Relaxed structures from a DFT study of gaseous RhH(OAc)2; name: bis(acetato)hydridorhodium

They can include metastable forms and fragments. An ion may have rearranged or come apart. Learned potentials proposed many of the starting structures.

The neutral form of RhH(OAc)2 (4 C, 7 H, 4 O and 1 Rh atoms, singlet), relaxed in ωB97X-D3(BJ):
16
pbc="F F F"
Rh 0.046 -0.027 0.035
H -1.036 0.6 -0.768
O -0.827 0.621 1.782
C -1.492 -0.462 1.857
C -2.467 -0.717 2.963
O -1.301 -1.305 0.921
H -2.546 -1.795 3.159
H -2.168 -0.172 3.868
H -3.455 -0.349 2.644
O 1.448 1.22 -0.812
C 1.655 0.368 -1.736
C 2.626 0.625 -2.846
O 0.969 -0.704 -1.676
H 3.442 1.269 -2.494
H 3.013 -0.324 -3.241
H 2.094 1.15 -3.655

The cation of RhH(OAc)2 (4 C, 7 H, 4 O and 1 Rh atoms, charge +1, doublet), relaxed in ωB97X-D3(BJ):
16
pbc="F F F"
Rh -0.01 -0.005 -0.01
H -0.974 0.964 -0.63
O -0.865 0.647 1.667
C -1.501 -0.463 1.811
C -2.408 -0.754 2.94
O -1.267 -1.283 0.845
H -2.38 -1.826 3.179
H -2.145 -0.137 3.809
H -3.433 -0.499 2.621
O 1.324 1.226 -0.831
C 1.609 0.36 -1.74
C 2.616 0.576 -2.8
O 0.9 -0.71 -1.627
H 3.352 1.324 -2.479
H 3.093 -0.377 -3.065
H 2.088 0.957 -3.69

The anion of RhH(OAc)2 (4 C, 7 H, 4 O and 1 Rh atoms, charge -1, doublet), relaxed in ωB97X-D3(BJ):
16
pbc="F F F"
Rh -0.663 0.51 -0.555
H -2.07 0.406 -1.169
O -1.56 0.613 1.311
C -1.56 -0.587 1.759
C -2.204 -0.777 3.13
O -1.103 -1.562 1.141
H -1.844 -1.703 3.6
H -2.002 0.088 3.778
H -3.297 -0.853 2.998
O 1.795 0.727 -0.533
C 1.647 0.596 -1.769
C 2.864 0.543 -2.681
O 0.499 0.471 -2.313
H 3.681 1.149 -2.263
H 3.208 -0.502 -2.742
H 2.608 0.882 -3.695

The neutral form of RhH(OAc) (2 C, 4 H, 2 O and 1 Rh atoms, doublet), relaxed in ωB97X-D3(BJ):
9
pbc="F F F"
Rh 1.275 0.662 2.017
H 1.857 2.061 2.278
O 0.19 -1.067 0.977
C -0.008 -0.227 0.072
C -0.787 -0.547 -1.169
O 0.452 0.969 0.214
H -0.393 0.01 -2.019
H -0.76 -1.619 -1.357
H -1.825 -0.243 -1.013

The cation of RhH(OAc) (2 C, 4 H, 2 O and 1 Rh atoms, charge +1, singlet), relaxed in ωB97X-D3(BJ):
9
pbc="F F F"
Rh 1.914 -1.332 -0.749
H 2.665 -0.657 0.341
O 0.86 0.283 -0.999
C -0.015 -0.126 -0.149
C -1.222 0.628 0.223
O 0.308 -1.268 0.346
H -1.998 -0.057 0.564
H -0.954 1.299 1.046
H -1.558 1.23 -0.622

The anion of RhH(OAc) (2 C, 4 H, 2 O and 1 Rh atoms, charge -1, triplet), relaxed in ωB97X-D3(BJ):
9
pbc="F F F"
Rh 2.394 -0.346 1.054
H 4.021 -0.115 1.112
O 0.156 -0.66 0.97
C -0.084 0.006 -0.08
C -1.548 0.104 -0.509
O 0.785 0.593 -0.756
H -2.039 0.871 0.099
H -2.061 -0.843 -0.33
H -1.623 0.39 -1.559
